Relaxed structures: P63/mmc MoSe2(0001) on F-43m CdSe(110)

11 cells of MoSe2(0001) on 4 of CdSe(110), with [5-4-10] along [1-10]; the film is strained by +3.9% and −2.6% in the plane and +0.0% along its normal. The learned potential PET-MAD placed the film on the substrate, for up to three pairs of terminations. DFT then relaxed up to 6 Å on each side of the interface, with the rest of the substrate held and the rest of the film rigid, and the same atoms of each slab alone.

The interface (44 Cd, 44 Mo and 132 Se atoms), relaxed in r2SCAN+rVV10:
220
Lattice="8.6421 0 0 0 12.2218 0 0 0 61.44" pbc="T T F"
Se 2.166 1.693 6.64
Se 6.487 1.693 6.64
Se 2.166 7.804 6.64
Se 6.487 7.804 6.64
Cd 0.005 0.479 7.372
Cd 4.326 0.479 7.372
Cd 0.005 6.59 7.372
Cd 4.326 6.59 7.372
Cd 2.165 3.071 8.864
Cd 6.486 3.071 8.864
Cd 2.165 9.182 8.864
Cd 6.486 9.182 8.864
Se 0.004 4.598 9.034
Se 4.325 4.598 9.034
Se 0.004 10.708 9.034
Se 4.325 10.708 9.034
Se 2.165 1.574 11.101
Se 6.486 1.574 11.101
Se 2.165 7.685 11.101
Se 6.486 7.685 11.101
Cd 0.005 0.041 11.19
Cd 4.326 0.041 11.19
Cd 0.005 6.152 11.19
Cd 4.326 6.152 11.19
Cd 2.16 3.056 13.296
Cd 6.482 3.056 13.296
Se 0 4.583 13.296
Se 4.321 4.583 13.296
Cd 2.16 9.166 13.296
Cd 6.482 9.166 13.296
Se 0 10.694 13.296
Se 4.321 10.694 13.296
Cd 0 0 15.457
Cd 4.321 0 15.457
Se 2.16 1.528 15.457
Se 6.482 1.528 15.457
Cd 0 6.111 15.457
Cd 4.321 6.111 15.457
Se 2.16 7.639 15.457
Se 6.482 7.639 15.457
Cd 2.16 3.056 17.617
Cd 6.482 3.056 17.617
Se 0 4.583 17.617
Se 4.321 4.583 17.617
Cd 2.16 9.166 17.617
Cd 6.482 9.166 17.617
Se 0 10.694 17.617
Se 4.321 10.694 17.617
Cd 0 0 19.778
Cd 4.321 0 19.778
Se 2.16 1.528 19.778
Se 6.482 1.528 19.778
Cd 0 6.111 19.778
Cd 4.321 6.111 19.778
Se 2.16 7.639 19.778
Se 6.482 7.639 19.778
Cd 2.16 3.056 21.938
Cd 6.482 3.056 21.938
Se 0 4.583 21.938
Se 4.321 4.583 21.938
Cd 2.16 9.166 21.938
Cd 6.482 9.166 21.938
Se 0 10.694 21.938
Se 4.321 10.694 21.938
Cd 0.017 6.17 24.038
Cd 4.324 6.165 24.043
Cd 4.297 0.008 24.072
Cd 8.641 0.008 24.074
Se 6.47 1.522 24.085
Se 2.149 1.55 24.115
Se 2.17 7.699 24.131
Se 6.489 7.687 24.127
Cd 6.495 3.063 26.247
Se 0.008 4.588 26.164
Se 4.327 4.585 26.171
Cd 2.169 3.06 26.32
Cd 6.461 9.18 26.349
Se 4.301 10.71 26.251
Se 8.628 10.714 26.256
Cd 2.137 9.17 26.374
Cd 4.371 0.471 27.93
Cd 4.274 6.501 27.915
Cd 8.557 6.501 27.907
Cd 0.04 0.462 27.954
Se 6.525 1.763 28.51
Se 2.095 7.717 28.548
Se 2.207 1.719 28.565
Se 6.418 7.776 28.559
Se 0.777 2.214 31.746
Se 3.937 3.321 31.72
Se 7.077 4.436 31.718
Se 1.573 5.549 31.726
Se 4.715 6.659 31.725
Se 7.886 7.775 31.737
Se 5.506 10.004 31.732
Se 0.01 11.115 31.731
Se 3.158 12.21 31.743
Se 6.284 1.087 31.774
Se 2.368 8.905 31.752
Mo 8.145 0.74 33.4
Mo 2.647 1.854 33.378
Mo 5.788 2.964 33.383
Mo 0.285 4.076 33.38
Mo 3.431 5.179 33.371
Mo 6.58 6.297 33.367
Mo 1.089 7.411 33.386
Mo 4.224 8.521 33.38
Mo 7.363 9.631 33.377
Mo 1.861 10.746 33.396
Mo 5.001 11.844 33.408
Se 3.142 0.003 35.043
Se 6.289 1.112 35.048
Se 0.794 2.224 35.034
Se 3.933 3.33 35.026
Se 7.075 4.445 35.024
Se 1.582 5.547 35.026
Se 4.723 6.655 35.017
Se 7.866 7.769 35.023
Se 2.373 8.885 35.038
Se 5.513 9.982 35.038
Se 0.001 11.1 35.038
Se 8.164 0.75 38.202
Se 2.664 1.861 38.202
Se 5.807 2.972 38.202
Se 0.307 4.083 38.202
Se 3.45 5.194 38.202
Se 6.593 6.305 38.202
Se 1.093 7.416 38.202
Se 4.236 8.527 38.202
Se 7.378 9.638 38.202
Se 1.879 10.749 38.202
Se 5.021 11.861 38.202
Mo 3.165 0.003 39.856
Mo 6.307 1.115 39.856
Mo 0.808 2.226 39.856
Mo 3.95 3.337 39.856
Mo 7.093 4.448 39.856
Mo 1.593 5.559 39.856
Mo 4.736 6.67 39.856
Mo 7.879 7.781 39.856
Mo 2.379 8.892 39.856
Mo 5.522 10.003 39.856
Mo 0.022 11.114 39.856
Se 8.162 0.749 41.51
Se 2.662 1.86 41.51
Se 5.805 2.971 41.51
Se 0.305 4.082 41.51
Se 3.448 5.193 41.51
Se 6.591 6.304 41.51
Se 1.091 7.415 41.51
Se 4.234 8.526 41.51
Se 7.376 9.637 41.51
Se 1.877 10.749 41.51
Se 5.019 11.86 41.51
Se 6.317 1.11 44.764
Se 0.818 2.221 44.764
Se 3.96 3.332 44.764
Se 7.103 4.443 44.764
Se 1.603 5.554 44.764
Se 4.746 6.665 44.764
Se 7.888 7.776 44.764
Se 2.389 8.887 44.764
Se 5.531 9.998 44.764
Se 0.032 11.109 44.764
Se 3.174 12.22 44.764
Mo 8.173 0.745 46.416
Mo 2.674 1.857 46.416
Mo 5.816 2.968 46.416
Mo 0.317 4.079 46.416
Mo 3.459 5.19 46.416
Mo 6.602 6.301 46.416
Mo 1.103 7.412 46.416
Mo 4.245 8.523 46.416
Mo 7.388 9.634 46.416
Mo 1.888 10.745 46.416
Mo 5.031 11.856 46.416
Se 3.175 -0.001 48.069
Se 6.318 1.111 48.069
Se 0.819 2.222 48.069
Se 3.961 3.333 48.069
Se 7.104 4.444 48.069
Se 1.604 5.555 48.069
Se 4.747 6.666 48.069
Se 7.889 7.777 48.069
Se 2.39 8.888 48.069
Se 5.532 9.999 48.069
Se 0.033 11.11 48.069
Se 8.176 0.767 51.383
Se 2.677 1.878 51.383
Se 5.819 2.989 51.383
Se 0.32 4.1 51.383
Se 3.462 5.211 51.383
Se 6.605 6.322 51.383
Se 1.105 7.433 51.383
Se 4.248 8.544 51.383
Se 7.391 9.655 51.383
Se 1.891 10.767 51.383
Se 5.034 11.878 51.383
Mo 3.176 0.019 53.026
Mo 6.319 1.13 53.026
Mo 0.819 2.241 53.026
Mo 3.962 3.352 53.026
Mo 7.104 4.463 53.026
Mo 1.605 5.574 53.026
Mo 4.747 6.685 53.026
Mo 7.89 7.796 53.026
Mo 2.39 8.908 53.026
Mo 5.533 10.019 53.026
Mo 0.034 11.13 53.026
Se 8.175 0.765 54.674
Se 2.676 1.876 54.674
Se 5.819 2.987 54.674
Se 0.319 4.098 54.674
Se 3.462 5.209 54.674
Se 6.604 6.32 54.674
Se 1.105 7.431 54.674
Se 4.247 8.542 54.674
Se 7.39 9.653 54.674
Se 1.89 10.764 54.674
Se 5.033 11.875 54.674

The strained slab of P63/mmc MoSe2(0001) alone (44 Mo and 88 Se atoms), relaxed in r2SCAN+rVV10:
132
Lattice="8.6421 0 0 0 12.2218 0 0 0 38.4" pbc="T T F"
Se 6.285 1.109 7.691
Se 0.785 2.22 7.691
Se 3.928 3.331 7.691
Se 7.07 4.442 7.691
Se 1.571 5.553 7.691
Se 4.713 6.664 7.691
Se 7.856 7.775 7.691
Se 2.357 8.886 7.691
Se 5.499 9.997 7.691
Se -0.001 11.108 7.691
Se 3.142 12.22 7.691
Mo 8.14 0.744 9.338
Mo 2.64 1.855 9.338
Mo 5.783 2.966 9.338
Mo 0.283 4.077 9.337
Mo 3.426 5.188 9.338
Mo 6.568 6.299 9.338
Mo 1.069 7.41 9.338
Mo 4.211 8.521 9.338
Mo 7.354 9.632 9.338
Mo 1.855 10.743 9.337
Mo 4.997 11.855 9.338
Se 6.285 1.109 10.987
Se 0.785 2.22 10.987
Se 3.928 3.331 10.987
Se 7.071 4.441 10.987
Se 1.571 5.553 10.987
Se 4.714 6.664 10.987
Se 7.856 7.775 10.987
Se 2.357 8.886 10.987
Se 5.499 9.997 10.987
Se 0 11.108 10.987
Se 3.142 12.219 10.987
Se 8.149 0.771 14.265
Se 2.649 1.882 14.265
Se 5.792 2.993 14.265
Se 0.292 4.104 14.265
Se 3.435 5.215 14.265
Se 6.577 6.326 14.265
Se 1.078 7.437 14.265
Se 4.22 8.548 14.265
Se 7.363 9.659 14.265
Se 1.863 10.77 14.265
Se 5.006 11.881 14.265
Mo 3.15 0.024 15.919
Mo 6.292 1.135 15.919
Mo 0.793 2.247 15.919
Mo 3.935 3.358 15.919
Mo 7.078 4.469 15.919
Mo 1.578 5.58 15.919
Mo 4.721 6.691 15.919
Mo 7.863 7.802 15.919
Mo 2.364 8.913 15.919
Mo 5.506 10.024 15.919
Mo 0.007 11.135 15.919
Se 8.147 0.77 17.573
Se 2.647 1.881 17.573
Se 5.79 2.992 17.573
Se 0.29 4.103 17.573
Se 3.433 5.214 17.573
Se 6.575 6.325 17.573
Se 1.076 7.436 17.573
Se 4.218 8.547 17.573
Se 7.361 9.658 17.573
Se 1.861 10.769 17.573
Se 5.004 11.88 17.573
Se 3.159 0.019 20.826
Se 6.302 1.131 20.826
Se 0.802 2.242 20.826
Se 3.945 3.353 20.826
Se 7.087 4.464 20.826
Se 1.588 5.575 20.826
Se 4.73 6.686 20.826
Se 7.873 7.797 20.826
Se 2.373 8.908 20.826
Se 5.516 10.019 20.826
Se 0.017 11.13 20.826
Mo 8.158 0.766 22.479
Mo 2.659 1.877 22.479
Mo 5.801 2.988 22.479
Mo 0.302 4.099 22.479
Mo 3.444 5.211 22.479
Mo 6.587 6.322 22.479
Mo 1.087 7.433 22.479
Mo 4.23 8.544 22.479
Mo 7.372 9.655 22.479
Mo 1.873 10.766 22.479
Mo 5.016 11.877 22.479
Se 3.16 0.02 24.132
Se 6.303 1.131 24.132
Se 0.803 2.243 24.132
Se 3.946 3.354 24.132
Se 7.088 4.465 24.132
Se 1.589 5.576 24.132
Se 4.731 6.687 24.132
Se 7.874 7.798 24.132
Se 2.375 8.909 24.132
Se 5.517 10.02 24.132
Se 0.018 11.131 24.132
Se 8.161 0.788 27.445
Se 2.661 1.899 27.445
Se 5.804 3.01 27.445
Se 0.304 4.121 27.445
Se 3.447 5.232 27.445
Se 6.59 6.343 27.445
Se 1.09 7.454 27.445
Se 4.233 8.565 27.445
Se 7.375 9.676 27.445
Se 1.876 10.788 27.445
Se 5.018 11.899 27.445
Mo 3.161 0.04 29.089
Mo 6.303 1.151 29.089
Mo 0.804 2.262 29.089
Mo 3.946 3.373 29.089
Mo 7.089 4.484 29.089
Mo 1.589 5.595 29.089
Mo 4.732 6.706 29.089
Mo 7.875 7.817 29.089
Mo 2.375 8.928 29.089
Mo 5.518 10.04 29.089
Mo 0.018 11.151 29.089
Se 8.16 0.786 30.737
Se 2.661 1.897 30.737
Se 5.803 3.008 30.737
Se 0.304 4.119 30.737
Se 3.446 5.23 30.737
Se 6.589 6.341 30.737
Se 1.089 7.452 30.737
Se 4.232 8.563 30.737
Se 7.374 9.674 30.737
Se 1.875 10.785 30.737
Se 5.018 11.896 30.737
